Relaxed surfaces of KCuTiS3 (Cmcm)

Miller indices refer to the conventional cell with roughly a = 3.6 Å, b = 13.8 Å, c = 9.4 Å. A slab's termination, or an adsorbate's site, needn't be the most stable one. Unless it was free, the lattice is the bulk crystal's, which may come from another functional.

A (130) slab (8 Cu, 8 K, 24 S and 8 Ti atoms), relaxed in r2SCAN with the first 22 atoms held:
48
Lattice="8.8883 0 0 0 9.4857 0 0 0 26.3767" pbc="T T F"
K 7.368 7.114 11.079
S 1.636 7.114 11.228
S 4.729 5.188 11.327
S 4.729 9.041 11.327
Ti 2.331 0 11.759
Ti 2.331 4.743 11.759
S 8.822 0.445 12.191
S 8.822 4.298 12.191
S 3.026 2.371 12.29
K 6.183 2.371 12.438
Cu 0.833 2.371 12.879
Cu 1.643 7.114 13.498
K 5.182 7.114 13.938
S 8.339 7.114 14.087
S 2.543 5.188 14.186
S 2.543 9.041 14.186
Ti 0.145 0 14.618
Ti 0.145 4.743 14.618
S 6.636 0.445 15.05
S 6.636 4.298 15.05
S 0.84 2.371 15.149
K 3.997 2.371 15.297
K 0.628 7.114 8.119
Cu 5.94 7.114 8.168
S 3.755 7.114 8.302
S 6.792 5.134 8.375
S 6.792 9.095 8.375
S 5.059 2.371 9.012
Ti 4.619 4.773 9.073
Ti 4.619 9.455 9.073
K 8.377 2.371 9.18
S 2.143 0.408 9.343
S 2.143 4.335 9.343
Cu 2.988 2.371 10.018
Cu 3.811 7.114 10.573
Cu 7.554 2.371 15.804
Cu 8.377 7.114 16.359
S 0.334 5.151 17.033
S 0.334 9.077 17.033
K 2.988 7.114 17.196
Ti 6.745 0.031 17.303
Ti 6.745 4.712 17.303
S 6.306 7.114 17.365
S 4.573 0.391 18.002
S 4.573 4.352 18.002
S 7.61 2.371 18.075
Cu 5.425 2.371 18.209
K 1.849 2.371 18.258

A (010) slab (8 Cu, 8 K, 24 S and 8 Ti atoms), relaxed in r2SCAN with the first 16 atoms held:
48
Lattice="7.1976 0 0 0 9.4857 0 0 0 29.7984" pbc="T T F"
S 0 7.114 12.243
S 3.599 7.114 12.243
S 1.799 0.445 13.011
S 5.398 0.445 13.011
S 1.799 4.298 13.011
S 5.398 4.298 13.011
K 1.799 7.114 14.841
K 5.398 7.114 14.841
K 0 2.371 14.957
K 3.599 2.371 14.957
S 0 5.188 16.787
S 3.599 5.188 16.787
S 0 9.041 16.787
S 3.599 9.041 16.787
S 1.799 2.371 17.555
S 5.398 2.371 17.555
K 7.149 7.114 8.125
K 1.862 2.371 8.251
S 1.781 5.191 9.692
S 5.38 5.184 9.714
S 1.781 9.038 9.692
S 5.38 9.044 9.714
S 3.658 2.371 10.527
S 7.187 2.371 10.505
Cu 5.354 7.114 10.85
Cu 1.805 7.114 10.854
Ti 0.114 0.013 11.375
Ti 3.734 0 11.355
Ti 0.114 4.73 11.375
Ti 3.734 4.743 11.355
Cu 1.795 2.371 11.871
Cu 5.415 2.371 11.912
Cu 0.004 7.114 17.927
Cu 3.583 7.114 17.887
Ti 5.263 0 18.443
Ti 5.263 4.743 18.443
Ti 1.686 4.756 18.423
Ti 1.686 9.473 18.423
Cu 3.643 2.371 18.949
Cu 7.192 2.371 18.945
S 1.81 7.114 19.293
S 5.339 7.114 19.271
S 0.018 0.448 20.106
S 3.617 0.442 20.085
S 0.018 4.295 20.106
S 3.617 4.301 20.085
K 7.135 7.114 21.548
K 1.848 2.371 21.673

A (132) slab (10 Cu, 10 K, 30 S and 10 Ti atoms), relaxed in r2SCAN with the first 26 atoms held:
60
Lattice="8.8883 0 0 4.3714 11.0759 0 0 0 29.0522" pbc="T T F"
Ti 4.517 1.11 12.078
Ti 6.703 6.648 12.078
S 2.119 0.506 12.218
Cu 6.015 3.719 12.343
K 9.554 3.492 12.72
S 4.305 6.806 12.677
S 3.822 3.415 12.847
S 7.397 8.404 13.757
S 6.915 5.014 13.927
K 10.554 8.328 13.884
Cu 5.205 8.101 14.261
S 4.729 0.238 14.386
Ti 4.517 5.172 14.526
Ti 6.703 10.71 14.526
S 4.305 10.106 14.666
Cu 3.829 2.243 14.791
S 2.119 5.33 15.126
K 7.368 2.016 15.168
S 1.636 1.939 15.295
S 5.212 6.928 16.205
K 8.369 6.852 16.332
S 4.729 3.538 16.375
Cu 3.019 6.625 16.709
S 6.915 9.838 16.834
Ti 2.331 3.696 16.975
Ti 4.517 9.234 16.975
S 9.034 9.13 7.902
K 1.965 0.294 8.662
S 7.681 0.11 8.873
Cu 9.869 10.769 9.219
S 9.001 3.129 9.322
S 4.61 1.807 9.704
Ti 7.048 2.01 9.813
K 2.881 4.716 9.915
Ti 8.672 8.351 9.92
Cu 8.012 4.864 10.174
S 6.411 8.38 10.252
S 5.887 5.071 10.479
S 9.174 6.441 11.209
S 9.605 9.862 11.384
K 3.903 9.839 11.514
Cu 7.368 9.615 11.868
S 6.985 1.652 12.117
S 10.937 8.691 16.935
Cu 1.665 0.729 17.184
K 5.131 0.504 17.539
S 8.317 0.481 17.669
S 8.748 3.902 17.843
S 3.147 5.272 18.574
S 2.623 1.964 18.801
Cu 9.91 5.479 18.878
Ti 9.25 1.993 19.133
K 6.153 5.628 19.137
Ti 10.874 8.333 19.24
S 4.424 8.537 19.348
S 8.921 7.215 19.73
Cu 12.424 10.65 19.834
S 10.241 10.233 20.18
K 7.069 10.05 20.391
S 8.888 1.214 21.15

A (152) slab (12 Cu, 12 K, 36 S and 12 Ti atoms), relaxed in r2SCAN with the first 32 atoms held:
72
Lattice="11.4371 0 0 5.662 10.475 0 0 0 29.595" pbc="T T F"
S 5.374 1.793 12.132
Cu 4.674 3.916 12.143
S 2.404 3.906 12.162
K 12.166 9.107 12.241
K 7.991 3.36 13.33
S 9.121 0.199 13.439
S 6.315 8.56 13.409
Cu 15.482 8.551 13.428
Ti 11.55 0.525 13.791
S 5.374 5.282 13.767
Ti 14.381 5.762 13.791
S 11.952 6.242 13.816
S 2.543 0.851 14.144
Cu 1.843 2.973 14.155
S 11.01 2.964 14.174
K 9.335 8.164 14.253
K 5.16 2.417 15.342
Cu 12.651 7.608 15.44
S 14.921 7.618 15.421
S 11.952 9.731 15.451
S 2.543 4.34 15.779
Ti 11.55 4.819 15.804
S 9.121 5.299 15.828
Ti 14.381 10.057 15.804
S 8.179 2.021 16.186
Cu 10.45 2.031 16.167
S 16.811 10.383 16.156
K 6.504 7.222 16.265
K 2.329 1.474 17.354
S 12.09 6.675 17.433
Cu 9.82 6.666 17.452
S 9.121 8.788 17.463
K 1.462 0.056 7.822
S 9.232 8.21 8.097
S 3.539 1.758 9.356
Cu 9.95 9.968 9.356
S 12.168 10.174 9.359
S 7.98 2.711 9.593
S 6.022 8.238 9.811
Ti 5.889 1.766 9.873
S 4.924 4.977 10.1
Ti 8.273 7.859 10.056
Cu 7.053 4.551 10.272
K 15.044 10.314 10.264
K 10.89 4.272 11.073
S 11.973 1.237 11.368
S 8.173 6.024 11.498
S 9.101 9.451 11.468
Cu 6.788 9.595 11.47
Ti 5.588 6.501 11.635
Ti 2.891 1.608 11.781
S 14.711 7.195 11.833
S 11.22 3.386 17.762
Ti 11.603 8.973 17.814
Ti 8.906 4.08 17.96
Cu 7.706 0.987 18.125
S 5.393 1.131 18.127
S 6.322 4.557 18.097
S 13.958 9.344 18.227
K 3.604 6.309 18.522
K 10.887 0.267 19.331
Cu 7.441 6.03 19.323
Ti 6.221 2.722 19.539
S 9.57 5.605 19.495
Ti 8.606 8.816 19.722
S 8.472 2.343 19.784
S 6.515 7.871 20.002
S 2.326 0.408 20.236
Cu 4.544 0.613 20.239
S 10.955 8.824 20.239
S 5.263 2.371 21.498
K 7.37 0.05 21.774
